Relaxed crystal structures

VAl14 (P42/mnm), relaxed in r2SCAN:
{"group": "P4_2/mnm", "cell": {"a": 9.592, "c": 5.17}, "sites": [["V", "2a", 0, 0, 0], ["Al", "4f", 0.404, 0.404, 0], ["Al", "8i", 0.0721, 0.7362, 0], ["Al", "8i", 0.1304, 0.457, 0], ["Al", "8j", 0.172, 0.172, 0.2504]]}

VPt8 (I4/mmm), relaxed in r2SCAN:
{"group": "I4/mmm", "cell": {"a": 8.335, "c": 3.881}, "sites": [["V", "2a", 0, 0, 0], ["Pt", "8h", 0.3393, 0.3393, 0], ["Pt", "8i", 0.3283, 0, 0]]}

VPt8 (I4/mmm), relaxed in PBEsol:
{"group": "I4/mmm", "cell": {"a": 8.285, "c": 3.86}, "sites": [["V", "2a", 0, 0, 0], ["Pt", "8h", 0.3391, 0.3391, 0], ["Pt", "8i", 0.3284, 0, 0]]}

VIr2Pt6 (P-31m), relaxed in r2SCAN:
{"group": "P-31m", "cell": {"a": 4.792, "c": 6.694}, "sites": [["V", "1a", 0, 0, 0], ["Ir", "2c", "1/3", "2/3", 0], ["Pt", "6k", 0.3277, 0, 0.3241]]}

IrPt2 (P-3m1), relaxed in r2SCAN:
{"group": "P-3m1", "cell": {"a": 2.774, "c": 6.714}, "sites": [["Ir", "1a", 0, 0, 0], ["Pt", "2d", "1/3", "2/3", 0.3288]]}

V5B12 (P6/mmm), relaxed in r2SCAN:
{"group": "P6/mmm", "cell": {"a": 2.993, "c": 16.817}, "sites": [["V", "1a", 0, 0, 0], ["V", "2e", 0, 0, 0.1788], ["V", "2e", 0, 0, 0.3561], ["B", "4h", "1/3", "2/3", 0.0896], ["B", "4h", "1/3", "2/3", 0.2683], ["B", "4h", "1/3", "2/3", 0.4459]]}

V5B12 (C2/m), relaxed in r2SCAN:
{"group": "C2/m", "cell": {"a": 5.195, "b": 2.987, "c": 16.758, "beta": 91.65}, "sites": [["V", "2a", 0, 0, 0], ["V", "4i", 0.0164, 0, 0.1795], ["V", "4i", 0.0318, 0, 0.3572], ["B", "4i", 0.3416, 0, 0.0899], ["B", "4i", 0.6748, 0, 0.09], ["B", "4i", 0.3584, 0, 0.2697], ["B", "4i", 0.6918, 0, 0.2694], ["B", "4i", 0.3933, 0, 0.4499], ["B", "4i", 0.7187, 0, 0.4491]]}

V5B12 (P6/mmm), relaxed in PBEsol:
{"group": "P6/mmm", "cell": {"a": 2.987, "c": 16.689}, "sites": [["V", "1a", 0, 0, 0], ["V", "2e", 0, 0, 0.1786], ["V", "2e", 0, 0, 0.3559], ["B", "4h", "1/3", "2/3", 0.0895], ["B", "4h", "1/3", "2/3", 0.268], ["B", "4h", "1/3", "2/3", 0.4456]]}

Ti2VB8 (C2/m), relaxed in r2SCAN:
{"group": "C2/m", "cell": {"a": 5.251, "b": 3.017, "c": 11.111, "beta": 92.59}, "sites": [["V", "2a", 0, 0, 0], ["Ti", "4i", 0.0252, 0, 0.2774], ["B", "4i", 0.347, 0, 0.136], ["B", "4i", 0.6795, 0, 0.136], ["B", "4i", 0.395, 0, 0.4239], ["B", "4i", 0.7215, 0, 0.4241]]}

Ta2V3B12 (C2/m), relaxed in r2SCAN:
{"group": "C2/m", "cell": {"a": 5.252, "b": 3.026, "c": 17.414, "beta": 91.75}, "sites": [["V", "2a", 0, 0, 0], ["V", "4i", 0.017, 0, 0.1717], ["Ta", "4i", 0.0363, 0, 0.3532], ["B", "4i", 0.342, 0, 0.0859], ["B", "4i", 0.6754, 0, 0.0861], ["B", "4i", 0.3594, 0, 0.2581], ["B", "4i", 0.6933, 0, 0.2576], ["B", "4i", 0.391, 0, 0.4522], ["B", "4i", 0.7177, 0, 0.4496]]}

Ta3V2B12 (P6/mmm), relaxed in r2SCAN:
{"group": "P6/mmm", "cell": {"a": 3.055, "c": 17.707}, "sites": [["Ta", "1a", 0, 0, 0], ["Ta", "2e", 0, 0, 0.1886], ["V", "2e", 0, 0, 0.3633], ["B", "4h", "1/3", "2/3", 0.0946], ["B", "4h", "1/3", "2/3", 0.2822], ["B", "4h", "1/3", "2/3", 0.4489]]}

V3Mo2B12 (P6/mmm), relaxed in r2SCAN:
{"group": "P6/mmm", "cell": {"a": 3.019, "c": 17.236}, "sites": [["V", "1a", 0, 0, 0], ["V", "2e", 0, 0, 0.1748], ["Mo", "2e", 0, 0, 0.3552], ["B", "4h", "1/3", "2/3", 0.0869], ["B", "4h", "1/3", "2/3", 0.26], ["B", "4h", "1/3", "2/3", 0.4482]]}

VB3 (C2/m), relaxed in r2SCAN:
{"group": "C2/m", "cell": {"a": 5.22, "b": 2.991, "c": 7.73, "beta": 93.57}, "sites": [["V", "4i", 0.0159, 0, 0.1907], ["B", "4i", 0.3333, 0, 0.0006], ["B", "4i", 0.3881, 0, 0.3911], ["B", "4i", 0.7132, 0, 0.3896]]}

V2AlB8 (C2/m), relaxed in r2SCAN:
{"group": "C2/m", "cell": {"a": 5.16, "b": 2.968, "c": 11.279, "beta": 92.45}, "sites": [["Al", "2a", 0, 0, 0], ["V", "4i", 0.0266, 0, 0.2885], ["B", "4i", 0.3479, 0, 0.1447], ["B", "4i", 0.6811, 0, 0.1443], ["B", "4i", 0.3894, 0, 0.4242], ["B", "4i", 0.7164, 0, 0.4227]]}

V3B8 (P6/mmm), relaxed in PBEsol:
{"group": "P6/mmm", "cell": {"a": 2.989, "c": 10.724}, "sites": [["V", "1a", 0, 0, 0], ["V", "2e", 0, 0, 0.2758], ["B", "4h", "1/3", "2/3", 0.1387], ["B", "4h", "1/3", "2/3", 0.4154]]}

V5B12 (R-3m), relaxed in r2SCAN:
{"group": "R-3m", "cell": {"a": 5.132, "c": 17.978}, "sites": [["V", "3b", 0, 0, 0.5], ["V", "6c", 0, 0, 0.3332], ["V", "6c", 0, 0, 0.1658], ["B", "36i", 0.331, -0.0004, 0.0821]]}

V5B12 (C2/m), relaxed in r2SCAN:
{"group": "C2/m", "cell": {"a": 7.762, "b": 2.967, "c": 11.842, "beta": 105.13}, "sites": [["V", "2a", 0, 0, 0], ["V", "4i", 0.3559, 0, 0.1723], ["V", "4i", 0.7145, 0, 0.3393], ["B", "4i", 0.7249, 0, 0.0278], ["B", "4i", 0.6288, 0, 0.1425], ["B", "4i", 0.0817, 0, 0.2024], ["B", "4i", 0.9874, 0, 0.3198], ["B", "4i", 0.4614, 0, 0.3982], ["B", "4i", 0.3102, 0, 0.4869]]}
